Relaxed point defects in Ag2BeSiTe4 (I-4)

Each is one defect in a periodic cell, named by the atoms that it adds and removes. Nearby atoms may have rearranged, and its site needn't be the most stable one. Unless it was free, the lattice is the bulk crystal's, which may come from another functional.

One interstitial H atom (Ag12Be6HSi6Te24, charge +1), loosely relaxed in r2SCAN:
49
Lattice="-9.3932 3.1311 -5.7264 -3.1311 9.3932 5.7264 3.1311 9.3932 -5.7264" pbc="T T T"
Ag -6.274 9.402 -8.632
Be -3.093 12.457 -8.521
Ag -6.659 15.948 -8.217
Te -7.867 7.592 -7.256
Te -4.67 11.156 -7.214
Te -7.866 13.747 -7.237
Si -6.199 6.341 -5.844
Ag -9.355 9.432 -5.777
Ag -9.343 15.657 -5.814
Ag -3.083 9.37 -5.742
Si -6.24 12.5 -5.735
Te -7.469 4.497 -4.447
Te 1.305 7.827 -4.28
Te -4.935 7.854 -4.263
Te -7.595 10.94 -4.256
Te -1.324 10.941 -4.26
Te -4.935 14.121 -4.283
Te -7.6 17.2 -4.28
H -8.344 5.666 -3.5
Ag -3.135 6.239 -2.912
Be -0.043 9.346 -2.929
Be -6.28 9.395 -2.911
Ag -9.425 12.544 -2.916
Ag -3.148 12.532 -2.895
Be -6.261 15.66 -2.921
Te -1.541 1.822 -1.526
Te -4.713 4.453 -1.494
Te -1.564 8.046 -1.527
Te -7.776 8.079 -1.462
Te -10.984 10.719 -1.532
Te -4.723 10.707 -1.53
Te -7.79 14.32 -1.535
Te -1.532 14.323 -1.535
Te -4.714 16.967 -1.526
Si -3.127 15.634 -0.06
Ag -0.097 18.727 -0.093
Si -3.13 3.117 -0.026
Ag -6.224 6.252 0.007
Si -9.413 9.409 -0.019
Si -3.132 9.396 -0.049
Ag -6.227 12.521 -0.04
Te -1.838 4.798 1.387
Te -8.07 11.009 1.439
Te -1.793 11.001 1.404
Te -4.451 14.063 1.438
Te -4.474 7.852 1.459
Be -3.172 6.291 2.807
Be -3.128 12.509 2.786
Ag -6.289 9.422 2.852

One interstitial H atom (Ag12Be6HSi6Te24, charge -1), relaxed in r2SCAN:
49
Lattice="-9.3932 3.1311 -5.7264 -3.1311 9.3932 5.7264 3.1311 9.3932 -5.7264" pbc="T T T"
Ag -6.238 9.472 -8.492
Te -7.871 7.566 -7.22
Te -7.821 13.855 -7.247
Te -4.587 11.214 -7.138
Ag -2.969 9.264 -5.868
Ag -9.334 9.459 -5.79
Si -6.229 12.562 -5.751
Si -6.269 6.28 -5.733
Te -4.962 7.932 -4.302
Te -7.603 11.011 -4.26
Te -1.334 10.957 -4.292
Te -4.99 14.21 -4.269
Te -7.619 17.252 -4.256
Te -7.582 4.698 -4.228
Te 1.377 7.945 -4.187
Ag -3.212 12.54 -2.998
Be -6.257 3.142 -2.869
Ag -9.409 6.325 -2.88
Ag -3.196 6.361 -2.88
Be -6.296 9.437 -2.897
Be -0.016 9.446 -2.897
Ag -9.45 12.633 -2.908
Be -6.24 15.798 -2.813
Ag -3.298 18.714 -2.765
Te -1.473 14.27 -1.71
Te -1.571 1.732 -1.475
Te -4.706 4.479 -1.492
Te -7.798 8.098 -1.485
Te -1.547 8.122 -1.513
Te -10.963 10.742 -1.533
Te -4.735 10.758 -1.519
Te -7.814 14.379 -1.507
Te -4.587 16.766 -1.383
Ag 0.071 12.584 -0.134
Si -3.113 3.134 -0.031
Ag -6.223 6.303 0.018
Si -9.405 9.422 -0.009
Si -3.135 9.449 -0.03
Ag -12.467 12.521 0.006
Ag -6.284 12.56 -0.028
Si -2.58 15.199 0.412
H -1.616 14.389 1.233
Te -1.764 4.768 1.386
Te -1.829 11.091 1.408
Te -4.455 7.891 1.484
Te -8.065 11.007 1.466
Te -4.546 14.053 1.553
Be -3.102 6.292 2.767
Be -3.24 12.503 2.876

One interstitial H atom (Ag12Be6HSi6Te24, atomic moments summing to 0.7 μB), loosely relaxed in r2SCAN:
49
Lattice="-9.3932 3.1311 -5.7264 -3.1311 9.3932 5.7264 3.1311 9.3932 -5.7264" pbc="T T T"
Ag -6.215 9.454 -8.475
Te -7.819 13.86 -7.26
Te -7.877 7.573 -7.193
Te -4.604 11.229 -7.156
Ag -3.061 9.318 -5.804
Si -6.261 6.279 -5.727
Ag -9.353 9.443 -5.749
Si -6.248 12.563 -5.743
Te -4.962 7.908 -4.269
Te -1.325 10.937 -4.287
Te -7.6 11.001 -4.256
Te -4.98 14.198 -4.278
Te -7.656 17.253 -4.314
Te -7.577 4.688 -4.244
Te 1.402 7.956 -4.198
Ag -3.22 12.501 -3.006
Be -6.251 3.149 -2.86
Ag -9.39 6.311 -2.897
Ag -3.173 6.344 -2.869
Be -6.296 9.432 -2.886
Be -0.024 9.428 -2.862
Ag -9.437 12.626 -2.913
Be -6.281 15.778 -2.865
Ag -3.271 18.767 -2.866
Te -1.559 14.325 -1.696
Te -1.577 1.748 -1.49
Te -4.703 4.482 -1.493
Te -7.803 8.093 -1.491
Te -1.544 8.102 -1.49
Te -4.737 10.748 -1.505
Te -10.967 10.756 -1.538
Te -7.816 14.379 -1.514
Te -4.703 16.926 -1.505
Ag 0.004 12.552 -0.17
Ag -6.272 12.572 -0.052
Si -3.121 3.137 -0.024
Ag -6.229 6.304 0.007
Si -9.406 9.424 -0.029
Si -3.132 9.441 -0.027
Ag -12.471 12.549 -0.029
Si -2.41 15.119 0.563
H -1.451 14.285 1.337
Te -1.785 4.755 1.418
Te -8.073 11.034 1.442
Te -1.827 11.079 1.419
Te -4.452 7.877 1.473
Te -4.508 14.089 1.512
Be -3.104 6.301 2.791
Be -3.223 12.508 2.886
